Relaxed structures from a DFT study of these cases:
- an O vacancy with added H near the interface of amorphous HfO2 on amorphous SiO2
- an O vacancy near the interface of amorphous HfO2 on amorphous SiO2

They can include metastable forms and reference structures, such as a clean host or a free molecule. Learned potentials proposed many of the starting structures, and made any amorphous part.

A periodic cell (HHf40O149Si35, charge +2, net moment 1 μB), relaxed in HSE06:
225
Lattice="11 0 0 0 11 0 0 0 24.3671" pbc="T T T"
O 7.04 3.623 0.093
Hf 8.034 7.333 0.09
Si 8.029 2.327 0.168
Hf 3.247 10.709 0.249
O 0.777 8.629 0.432
O 1.19 3.27 0.58
O 7.079 1.188 0.909
Hf 4.338 7.583 0.896
O 9.342 2.781 1.041
Hf 10.61 4.651 1.129
O 6.262 8.009 1.225
Hf 10.799 10.216 1.215
O 8.726 5.751 1.343
O 1.55 0.228 1.355
O 9.052 8.671 1.4
Hf 7.332 10.052 1.478
O 3.953 0.831 1.867
O 3.393 9.23 1.887
O 9.15 0.151 1.994
Hf 2.259 2.121 2.073
O 0.623 5.922 2.322
O 4.262 3.303 2.371
Hf 5.718 1.885 2.531
O 3.453 6.659 2.467
O 5.864 10.756 2.841
O 7.428 2.949 2.912
O 0.259 9.066 2.939
O 0.305 1.786 3.029
Hf 7.886 4.923 3.03
Hf 9.315 1.918 3.091
O 9.82 4.158 3.201
Hf 1.706 7.608 3.254
O 7.665 9.234 3.337
O 1.939 3.726 3.396
O 5.935 5.456 3.528
Hf 9.415 8.302 3.467
Hf 3.681 10.469 3.499
Hf 3.887 4.916 3.55
O 2.644 1.125 4.003
O 8.319 6.654 4.085
Hf 0.467 4.985 4.324
O 8.289 0.626 4.393
O 5.511 1.643 4.502
O 10.964 7.139 4.54
O 2.772 8.799 4.498
O 2.284 6.045 4.647
Hf 6.708 10.234 4.786
Hf 1.102 2.169 4.978
O 4.71 10.241 5.166
O 9.91 2.36 5.285
O 3.976 3.964 5.353
O 7.608 4.464 5.362
Hf 6.616 6.344 5.372
O 6.216 8.302 5.365
O 9.377 9.043 5.412
O 0.3 0.283 5.662
O 4.639 6.362 5.763
O 1.402 3.972 5.956
Hf 4.455 2.133 6.077
O 10.197 5.304 6.092
Hf 4.217 8.428 6.141
Hf 9.247 0.474 6.152
Hf 9.988 7.347 6.324
Hf 9 3.736 6.515
Hf 2.834 5.284 6.594
O 2.462 1.703 6.658
O 7.383 10.716 6.669
O 8.047 6.742 7.015
Hf 0.989 10.199 7.125
O 2.9 9.802 7.197
O 4.882 0.607 7.385
O 8.468 1.917 7.399
O 5.841 2.895 7.399
O 0.511 8.191 7.356
O 3.155 7.144 7.511
O 5.152 8.799 7.907
O 10.023 10.454 7.851
Hf 6.723 1.006 8.135
O 3.405 3.887 8.069
O 0.07 3.052 8.219
O 1.234 5.654 8.181
Hf 1.933 2.384 8.46
O 8.818 4.346 8.511
O 5.737 5.738 8.569
O 1.28 0.366 8.81
Hf 7.75 6.111 8.905
Hf 3.914 10.56 8.852
Hf 1.825 7.452 9.011
Hf 5.176 3.853 9.103
Hf 10.842 4.708 9.287
Hf 4.939 7.571 9.413
O 3.599 1.611 9.507
O 9.679 6.609 9.487
O 5.869 10.659 9.508
O 8.266 0.459 9.702
O 3.248 8.786 9.664
O 6.416 2.346 9.81
O 7.068 7.771 9.787
Hf 10.296 10.738 9.766
O 0.525 8.921 9.97
O 3.433 6.293 10.077
Hf 8.384 2.6 10.432
O 1.429 3.696 10.408
O 7.209 4.652 10.483
Hf 7.195 9.732 10.668
O 10.357 1.471 10.755
O 0.957 6.368 10.788
O 9.215 9.316 10.856
O 4.159 3.838 10.966
O 9.85 3.992 11.004
Hf 10.379 7.669 10.962
O 5.301 8.602 11.245
O 3.872 10.801 11.324
H 6.915 4.864 11.373
Hf 4.099 1.829 11.49
Hf 2.644 5.187 11.488
Hf 0.241 2.849 11.942
Si 4.244 9.46 12.131
O 2.29 1.998 12.333
O 8.009 2.277 12.287
O 7.175 10.795 12.272
O 2.925 8.711 12.729
O 5.508 1.757 12.829
Si 7.015 1.212 13.022
O 9.854 7.124 12.951
O 3.495 5.942 13.098
O 7.368 8.176 13.14
O 0.997 4.396 13.155
O 5.093 9.767 13.502
O 0.215 1.804 13.664
Si 1.754 1.413 13.804
O 1.988 10.848 13.811
Si 8.425 7.242 13.887
O 0.739 8.639 14.098
Si 6.138 8.732 14.148
Si 2.218 9.302 14.067
O 7.808 5.821 14.248
O 9.673 4.091 14.366
Si 10.744 7.47 14.426
Si 4.354 6.063 14.451
O 5.372 7.349 14.465
O 7.42 1.006 14.568
Si 0.242 4.545 14.608
O 5.122 4.638 14.623
O 2.679 2.14 14.876
O 0.412 6.142 14.926
O 9.327 7.863 15.109
Si 8.411 4.651 15.24
O 7.02 9.48 15.275
O 3 9.09 15.441
Si 7.664 10.928 15.733
O 7.198 3.722 15.763
O 3.495 6.238 15.82
O 0.729 3.833 15.948
Si 5.576 3.835 15.965
O 4.899 2.37 16.152
O 9.229 10.955 16.171
Si 3.361 1.9 16.329
O 9.14 5.321 16.494
O 3.051 0.38 16.728
O 0.33 1.381 16.873
Si 3.326 9.808 16.868
O 6.906 0.304 17.096
Si 0.933 2.859 17.224
O 5.034 4.685 17.247
Si 4.187 6.08 17.286
O 4.862 9.765 17.262
Si 9.992 0.644 17.436
O 2.54 2.783 17.408
O 5.292 7.218 17.555
O 2.488 8.995 17.966
Si 8.97 5.681 18.053
Si 6.121 10.304 18.077
O 9.158 1.819 18.201
O 7.649 6.516 18.237
O 3.059 6.367 18.406
O 10.241 6.549 18.494
O 6.947 8.984 18.507
O 0.219 3.368 18.582
Si 6.453 7.455 18.649
O 10.318 10.531 18.56
O 8.786 4.324 18.881
Si 9.713 3.042 19.119
Si 2.639 7.809 19.069
O 5.837 0.14 19.419
O 1.223 7.641 19.749
Si 10.692 7.228 19.885
O 5.979 7.069 20.144
Si 9.836 10.174 20.072
O 3.709 8.294 20.193
O 9.852 8.57 20.22
O 8.339 10.708 20.34
Si 6.911 0.414 20.596
O 9.623 2.728 20.707
O 7.122 1.997 20.755
O 10.475 6.14 21.069
Si 4.757 7.474 21.127
O 10.858 10.888 21.115
Si 8.274 2.739 21.609
O 3.953 6.196 21.694
O 6.257 10.859 21.949
O 7.753 4.214 21.991
O 5.398 8.393 22.314
O 1.053 7.479 22.513
Si 0.411 0.307 22.566
O 0.978 1.841 22.587
Si 10.682 6.558 22.623
O 5.18 4.151 22.725
O 2.585 4.07 22.796
Si 3.869 5.09 22.89
O 1.717 10.258 22.902
O 8.486 1.951 23.024
Si 6.089 9.689 23.01
O 9.44 7.428 23.121
Si 6.676 4.555 23.159
Si 1.608 8.637 23.445
Si 1.934 2.776 23.525
O 6.79 6.09 23.555
O 10.835 5.339 23.676
O 3.177 8.593 23.839
O 7.478 9.335 23.783
O 10.421 10.976 23.766
O 3.026 1.759 24.167
O 3.928 5.907 24.277
O 5.196 10.253 24.25

A periodic cell (Hf40O150Si35), relaxed in r2SCAN:
225
Lattice="11 0 0 0 11 0 0 0 24.3671" pbc="T T T"
O 7.032 3.667 0.07
Hf 8.076 7.328 0.148
Si 7.974 2.337 0.18
Hf 3.315 10.77 0.202
O 0.794 8.757 0.527
O 1.255 3.231 0.567
O 6.997 1.225 0.91
Hf 4.361 7.636 0.877
O 9.316 2.754 1.031
Hf 10.603 4.589 1.123
O 1.643 0.306 1.224
O 6.29 7.982 1.216
O 8.759 5.775 1.415
O 9.076 8.708 1.379
Hf 10.83 10.419 1.359
Hf 7.282 10.066 1.462
O 3.994 0.882 1.849
O 3.413 9.271 1.878
O 9.017 0.148 1.984
Hf 2.255 2.105 2.093
O 0.657 5.863 2.237
O 3.506 6.714 2.444
O 4.172 3.373 2.492
Hf 5.669 1.951 2.647
O 0.186 1.412 2.921
O 7.397 2.997 2.928
O 5.861 10.77 2.912
O 0.264 9.18 2.962
Hf 9.254 1.885 3.102
O 9.859 4.083 3.176
Hf 7.934 4.975 3.188
Hf 1.707 7.678 3.181
O 7.603 9.146 3.271
O 1.556 3.454 3.438
Hf 9.412 8.32 3.404
Hf 3.758 10.45 3.511
O 6.021 5.487 3.611
Hf 4.056 5.099 3.663
O 2.572 1.006 3.946
O 8.461 6.674 4.237
Hf 0.422 5.034 4.257
O 8.217 0.618 4.404
O 0.035 7.175 4.382
O 2.246 5.96 4.52
O 2.764 8.788 4.452
O 5.354 1.678 4.572
Hf 6.722 10.049 4.82
Hf 1.127 2.009 4.983
O 10.016 2.329 5.207
O 4.736 10.148 5.212
O 3.847 3.87 5.286
O 7.752 4.411 5.311
O 9.335 9.133 5.305
O 6.199 8.147 5.356
O 4.517 6.253 5.582
O 0.295 0.183 5.66
Hf 6.617 6.183 5.743
O 1.251 3.894 5.879
O 10.21 5.331 5.856
Hf 9.227 0.408 6.127
Hf 4.204 8.309 6.142
Hf 9.89 7.329 6.191
Hf 4.434 2.188 6.252
Hf 9.112 3.681 6.539
O 2.396 1.651 6.635
Hf 2.747 5.173 6.566
O 7.347 10.646 6.688
O 8.124 6.992 7.056
Hf 0.935 10.09 7.148
O 2.843 7.105 7.185
O 0.377 8.121 7.294
O 2.865 9.692 7.316
O 8.477 1.876 7.353
O 4.789 0.522 7.456
O 5.957 2.703 7.46
O 6.261 5.283 7.542
O 5.176 8.172 7.849
O 9.947 10.394 7.827
O 3.493 3.755 7.935
O 9.191 4.813 8.146
Hf 6.685 0.878 8.156
O 1.25 5.544 8.201
O 10.995 3.002 8.28
Hf 1.885 2.402 8.475
O 1.172 0.334 8.782
Hf 7.669 6.077 8.895
Hf 1.871 7.436 8.911
Hf 3.8 10.588 8.967
Hf 5.482 3.946 9.118
Hf 10.802 4.752 9.356
O 5.816 10.355 9.408
O 3.331 1.485 9.576
O 8.202 0.437 9.691
O 7.479 4.023 9.704
Hf 5.051 7.617 9.705
O 7.206 7.93 9.748
O 3.276 8.76 9.727
Hf 10.306 10.704 9.739
O 0.515 8.885 9.833
O 5.851 5.802 9.917
O 3.364 6.305 9.919
O 9.519 6.5 9.861
O 6.025 2.049 10.072
O 1.464 3.665 10.377
Hf 8.306 2.444 10.607
Hf 7.252 9.731 10.701
O 0.962 6.348 10.765
O 10.316 1.335 10.881
O 4.16 3.865 10.857
O 9.836 3.831 10.993
Hf 10.43 7.684 11.015
O 9.295 9.378 10.98
Hf 4.32 1.902 11.39
Hf 2.687 5.174 11.373
O 4.003 10.84 11.379
O 5.437 8.656 11.477
Hf 0.326 2.775 11.893
O 2.398 2.017 12.29
Si 4.366 9.569 12.275
O 7.119 10.923 12.26
O 7.876 2.396 12.488
O 3.043 8.765 12.803
O 5.4 1.788 13.04
O 3.516 5.952 13.018
O 9.902 7.151 13.018
Si 6.917 1.254 13.149
O 0.97 4.384 13.111
O 7.456 8.293 13.264
O 0.322 1.805 13.663
O 5.161 9.874 13.686
Si 1.885 1.465 13.756
O 2.104 10.894 13.889
Si 8.498 7.315 13.976
O 0.825 8.647 14.12
Si 2.292 9.339 14.115
Si 6.176 8.755 14.249
O 9.656 4.123 14.359
O 7.829 5.925 14.373
Si 4.358 6.077 14.378
O 5.379 7.366 14.433
Si 10.83 7.475 14.46
Si 0.245 4.529 14.566
O 5.13 4.658 14.606
O 7.371 0.951 14.673
O 2.743 2.234 14.867
O 0.473 6.121 14.932
O 9.441 7.901 15.195
Si 8.434 4.689 15.27
O 3.041 9.097 15.51
O 7.024 9.426 15.463
O 3.48 6.269 15.747
O 7.208 3.772 15.799
Si 7.653 10.905 15.846
O 0.707 3.803 15.918
Si 5.582 3.885 15.963
O 4.935 2.413 16.207
O 9.229 10.956 16.245
Si 3.384 1.964 16.324
O 9.216 5.282 16.542
O 3.063 0.44 16.713
O 0.344 1.376 16.942
Si 3.314 9.874 16.909
O 6.92 0.32 17.218
Si 0.931 2.879 17.221
O 5.009 4.752 17.229
Si 4.16 6.148 17.22
O 2.541 2.831 17.411
O 4.829 9.814 17.375
Si 9.99 0.663 17.496
O 5.279 7.278 17.503
O 2.421 9.101 18.002
Si 8.979 5.708 18.073
O 9.154 1.861 18.231
O 7.634 6.533 18.161
Si 6.104 10.323 18.177
O 3.022 6.459 18.335
O 10.227 6.607 18.531
O 0.214 3.421 18.576
Si 6.434 7.454 18.62
O 6.93 8.99 18.58
O 10.287 10.556 18.636
O 8.787 4.379 18.952
Si 9.719 3.086 19.145
Si 2.619 7.879 19.058
O 5.794 0.143 19.523
O 1.229 7.686 19.793
Si 10.697 7.26 19.93
O 5.95 7.012 20.102
O 3.735 8.343 20.147
Si 9.802 10.194 20.146
O 9.84 8.588 20.291
O 8.293 10.705 20.409
Si 6.886 0.454 20.674
O 9.643 2.744 20.73
O 7.127 2.039 20.753
O 10.519 6.148 21.093
Si 4.756 7.498 21.094
O 10.803 10.927 21.184
Si 8.283 2.768 21.625
O 3.913 6.25 21.67
O 7.78 4.256 21.982
O 6.236 10.946 22.052
O 5.425 8.438 22.248
Si 0.394 0.345 22.626
O 0.977 1.876 22.582
O 1.06 7.482 22.621
O 5.195 4.22 22.671
Si 10.698 6.543 22.663
O 2.591 4.111 22.775
Si 3.87 5.138 22.871
O 1.693 10.284 22.898
O 8.45 1.958 23.028
Si 6.132 9.682 23.024
Si 6.69 4.609 23.143
O 9.455 7.413 23.142
Si 1.993 2.778 23.493
O 6.81 6.144 23.53
Si 1.587 8.693 23.518
O 10.816 5.276 23.66
O 10.421 0.057 23.849
O 3.184 8.647 23.82
O 7.528 9.322 23.755
O 3.152 1.755 23.99
O 3.941 5.957 24.252
O 5.271 10.165 24.331
